Relaxed surfaces of Cd3Se2S (Cc)

Miller indices refer to the conventional cell with roughly a = 7.5 Å, b = 13.0 Å, c = 7.5 Å, beta = 109.4°. A slab's termination, or an adsorbate's site, needn't be the most stable one. Unless it was free, the lattice is the bulk crystal's, which may come from another functional.

A (010) slab (12 Cd, 4 S and 8 Se atoms), relaxed in r2SCAN+rVV10 with the first 8 atoms held:
24
Lattice="7.3641 0 0 -2.4517 6.9484 0 0 0 25.108" pbc="T T F"
Cd 3.736 0.109 11.529
S 3.729 2.648 11.5
Cd 6.134 3.474 11.456
Se -1.181 6.117 11.534
Se 0.039 2.652 13.624
Cd 2.537 3.494 13.574
Cd 0.08 0.02 13.732
Se 2.495 6.127 13.682
Se -1.28 6.176 7.04
Se 3.638 2.734 7.096
Cd 3.416 0.258 7.736
Cd 5.903 3.729 7.819
Cd 0.116 0.073 9.293
S 0.078 2.626 9.442
Cd 2.513 3.429 9.367
Se 2.552 6.086 9.437
Se 3.771 2.616 15.737
S -1.16 6.098 15.793
Cd -1.11 3.542 15.873
Cd 1.252 6.922 15.921
Cd 7.054 0.244 17.372
Cd 2.179 3.782 17.413
S 2.447 6.162 17.997
Se -0.045 2.698 18.122

A (010) slab (12 Cd, 4 S and 8 Se atoms), relaxed in r2SCAN+rVV10:
24
Lattice="7.3641 0 0 -2.4517 6.9484 0 0 0 25.1574" pbc="T T F"
Se 0.024 2.674 7.037
S 2.501 6.116 7.095
Cd 7.094 0.209 7.735
Cd 2.252 3.754 7.771
Cd 1.36 6.93 9.169
Cd -1.04 3.42 9.311
Se -1.112 6.064 9.445
Se 3.81 2.598 9.49
Se 2.552 6.074 11.425
S 0.111 2.603 11.469
Cd 0.109 0.059 11.609
Cd 2.516 3.435 11.673
Cd 3.791 0.059 13.548
Cd -1.166 3.435 13.484
S 3.793 2.603 13.688
Se -1.13 6.074 13.732
Se 0.128 2.598 15.667
Se 2.57 6.064 15.712
Cd 2.642 3.42 15.846
Cd -2.322 6.93 15.988
Cd 3.412 0.209 17.422
Cd 5.934 3.754 17.386
Se 3.706 2.674 18.121
S -1.181 6.116 18.063

A (101) slab (30 Cd, 10 S and 20 Se atoms), relaxed in r2SCAN+rVV10 with the first 12 atoms held:
60
Lattice="12.0263 0 0 0 12.7672 0 0 0 23.0125" pbc="T T F"
Cd 9.012 0.995 11.445
Cd 2.999 5.389 11.445
Se 4.51 3.221 11.507
Se 10.523 3.163 11.507
S 4.519 7.423 11.508
Se 10.533 7.457 11.503
Cd 3.057 9.496 11.51
Cd 9.07 9.655 11.51
Se 4.52 11.694 11.503
S 10.532 11.728 11.508
Cd 2.984 1.068 11.568
Cd 8.997 5.316 11.568
Se 4.624 3.17 7.026
Se 10.637 3.214 7.026
Se 4.621 7.444 7.055
Se 10.634 11.707 7.055
S 10.64 7.423 7.152
S 4.627 11.728 7.152
Cd 3.411 1.018 7.742
Cd 9.424 5.366 7.742
Cd 9.472 9.511 7.723
Cd 3.459 9.64 7.723
Cd 9.389 1.084 7.764
Cd 3.376 5.3 7.764
Cd 5.987 3.111 9.273
Cd 12 3.272 9.273
Cd 12.013 7.381 9.258
Cd 5.909 7.455 9.343
Cd 11.922 11.696 9.343
Cd 6 11.77 9.258
Se 1.447 1.076 9.422
S 7.502 1.056 9.394
S 1.489 5.327 9.394
Se 7.46 5.308 9.422
Se 1.475 9.563 9.393
Se 7.488 9.588 9.393
S 1.461 1.057 13.61
Se 7.484 1.075 13.597
Se 1.471 5.309 13.597
S 7.474 5.327 13.61
Se 1.47 9.589 13.62
Se 7.483 9.562 13.62
Cd 11.998 3.125 13.745
Cd 5.985 3.258 13.745
Cd 5.959 7.385 13.65
Cd 11.972 11.765 13.65
Cd 11.953 7.447 13.775
Cd 5.94 11.704 13.775
Cd 3.361 1.033 15.224
Cd 9.374 5.35 15.224
Cd 9.43 1.069 15.3
Cd 3.417 5.315 15.3
Cd 9.464 9.543 15.294
Cd 3.451 9.608 15.294
S 10.564 7.415 15.863
S 4.551 11.736 15.863
Se 4.621 3.148 15.988
Se 10.634 3.236 15.988
Se 4.687 7.454 15.955
Se 10.7 11.697 15.955

A (13-3) slab (30 Cd, 10 S and 20 Se atoms), relaxed in r2SCAN+rVV10 with the first 12 atoms held:
60
Lattice="12.7634 0 0 -4.256 12.0357 0 0 0 23.033" pbc="T T F"
Cd 0.502 6.725 11.443
Cd 0.489 0.654 11.511
Cd 9.12 0.672 11.53
Cd 4.826 0.805 11.512
S -1.558 5.243 11.533
Se 2.685 5.235 11.523
Se 6.929 5.205 11.499
Cd 9.115 6.684 11.526
Se 2.675 11.24 11.514
S 6.925 11.225 11.508
Se -1.551 11.264 11.528
Cd 4.822 6.784 11.59
Se 2.696 5.11 7.041
Se -1.548 11.141 7.04
Se 2.653 11.14 7.037
Se -1.565 5.124 7.065
S 6.921 5.119 7.167
S 6.943 11.135 7.196
Cd 0.528 0.279 7.737
Cd 9.097 0.258 7.741
Cd 9.008 6.29 7.738
Cd 4.808 0.393 7.791
Cd 4.852 6.313 7.762
Cd 0.574 6.379 7.767
Cd 6.889 3.725 9.259
Cd 2.739 3.754 9.293
Cd -1.5 9.783 9.29
Cd 2.598 9.766 9.275
Cd 6.949 9.83 9.343
Se 9.077 2.25 9.407
Se 0.552 2.257 9.413
S 4.811 2.264 9.426
Cd 11.195 3.851 9.363
S 0.545 8.253 9.408
Se 4.797 8.296 9.424
Se 9.086 8.271 9.411
Se 0.557 2.243 13.63
S 4.81 2.261 13.597
Se 9.069 2.266 13.633
Se 0.567 8.246 13.61
S 4.816 8.307 13.623
Se 9.058 8.275 13.635
Cd 6.873 3.754 13.75
Cd 11.207 3.831 13.694
Cd 6.889 9.807 13.662
Cd 2.739 3.745 13.751
Cd -1.553 9.809 13.783
Cd 2.725 9.773 13.758
Cd 4.789 0.36 15.208
Cd 0.579 0.265 15.306
Cd 9.076 0.316 15.333
Cd 0.541 6.272 15.29
Cd 9.082 6.289 15.304
Cd 4.819 6.426 15.25
S -1.573 5.135 15.842
S -1.535 11.217 15.861
Se 2.724 5.116 15.995
Se 6.907 5.112 15.998
Se 2.644 11.146 15.995
Se 6.944 11.056 15.979

A (33-1) slab (30 Cd, 10 S and 20 Se atoms), relaxed in r2SCAN+rVV10 with the first 12 atoms held:
60
Lattice="7.3704 0 0 -0.0086 20.8335 0 0 0 23.0114" pbc="T T F"
Cd 2.188 6.862 11.444
Cd 4.651 10.334 11.448
Cd 4.55 0.009 11.484
S 4.598 2.552 11.486
Cd 6.992 3.395 11.488
Se 7.054 6.03 11.478
Se 2.15 9.5 11.497
Se 4.622 12.973 11.507
Se 7.1 16.447 11.507
S 2.178 19.913 11.511
Cd 7.124 13.812 11.567
Cd 2.206 17.37 11.553
Se 4.49 2.681 7.039
Se 7 6.133 7.029
Se 2.124 9.532 7.033
Se 2.011 19.976 7.024
S 6.979 16.461 7.135
S 4.574 12.988 7.158
Cd 4.273 0.201 7.683
Cd 6.768 3.664 7.713
Cd 6.695 14.094 7.742
Cd 1.765 17.51 7.704
Cd 1.903 7.074 7.778
Cd 4.336 10.613 7.782
Cd 0.917 10.267 9.245
Cd 3.434 13.783 9.248
Cd 3.484 3.455 9.344
Cd 5.841 6.916 9.255
Cd 5.898 17.275 9.253
Cd 1.024 20.712 9.348
Se 0.994 2.532 9.405
S 3.452 6.011 9.408
S 5.865 9.467 9.387
Se 0.946 12.913 9.387
Se 3.403 16.423 9.39
Se 5.863 19.915 9.388
Se 0.973 2.514 13.587
Se 3.435 6.005 13.608
Se 5.891 9.509 13.629
S 0.977 12.962 13.626
S 3.404 16.412 13.585
Se 5.854 19.88 13.573
Cd 3.485 3.358 13.667
Cd 1.001 10.416 13.741
Cd 3.375 13.856 13.71
Cd 5.82 17.231 13.731
Cd 1.005 20.698 13.675
Cd 5.925 6.87 13.757
Cd 6.754 14.006 15.229
Cd 1.862 17.481 15.223
Cd 4.321 0.195 15.305
Cd 6.798 3.713 15.286
Cd 1.804 7.181 15.25
Cd 4.219 10.607 15.275
S 2.069 9.556 15.848
S 7.05 6.096 15.863
Se 4.548 2.666 15.971
Se 4.475 13.068 15.968
Se 6.985 16.466 15.957
Se 2.069 19.941 15.952
